Monoclinic LaY2In3Se6 from first principles

LaY2In3Se6 was built from YInSe2 (R-3m; itself a constructed crystal) by replacing 33.3% of the Y by La in an ordered pattern.

r2SCAN: meta-GGA DFT (VASP), gave the structure
HSE06: hybrid DFT (VASP), relaxed for itself
PBEsol: plane-wave DFT (VASP), relaxed for itself

Computing times, on virtual CPUs of a shared Intel Xeon server
Method | k-points | One run
r2SCAN (VASP) | 5×5×4 | not given
r2SCAN (GPAW) | 5×5×4 | 50 min on 8 CPUs
PBEsol (VASP) | 5×5×4 | not given
r2SCANh (VASP) | 3×3×2 | not given
HSE06 (VASP) | 2×2×2 | not given
One run is the wall time to compute the 12-atom cell from scratch, at fixed geometry with those k-points, plus any analysis of its bands, orbitals and charges, which differs between methods. Semilocal runs correct the energies, forces and stresses of HSE06 (VASP) for a coarse k-mesh, and a single run's time leaves them out.

The HSE06 k-mesh is coarse, which can put its gap about 0.05 eV off.

data_LaY2In3Se6
_symmetry_space_group_name_H-M 'C2/m'
_symmetry_Int_Tables_number 12
_cell_length_a 7.316
_cell_length_b 12.658
_cell_length_c 8.07
_cell_angle_alpha 90
_cell_angle_beta 107.54
_cell_angle_gamma 90
loop_
_atom_site_label
_atom_site_fract_x
_atom_site_fract_y
_atom_site_fract_z
Se1 0.7233 0 0.2079
Se2 0.2436 0.1731 0.2117
La1 0 0 0
Y1 0 0.3334 0
In1 0 0.5 0.5
In2 0 0.1656 0.5

Property | Method and value
Band gap (eV) | r2SCAN gives 1.15, HSE06 gives 1.46, PBEsol gives 0.54
Formation energy (eV/atom) | r2SCAN gives −1.528, HSE06 gives −1.496, PBEsol gives −1.292
Volume per atom (Å³) | r2SCAN gives 29.69, HSE06 gives 29.70, PBEsol gives 28.18
Bulk modulus (GPa) | r2SCAN gives 39, PBEsol gives 41
Harmonic-mean hole mass (m_e) | r2SCAN gives 0.26

In r2SCAN the gap is indirect; the valence edge is mainly Se p and In s; the conduction edge is mainly Y d and La d.

At 0 K, the machine-learned potential PET-OMAD-S finds no imaginary vibration at the zone centre. Its r2SCAN energy of mixing from YInSe2 and LaInSe2 in the R-3m structure is +4 meV/atom.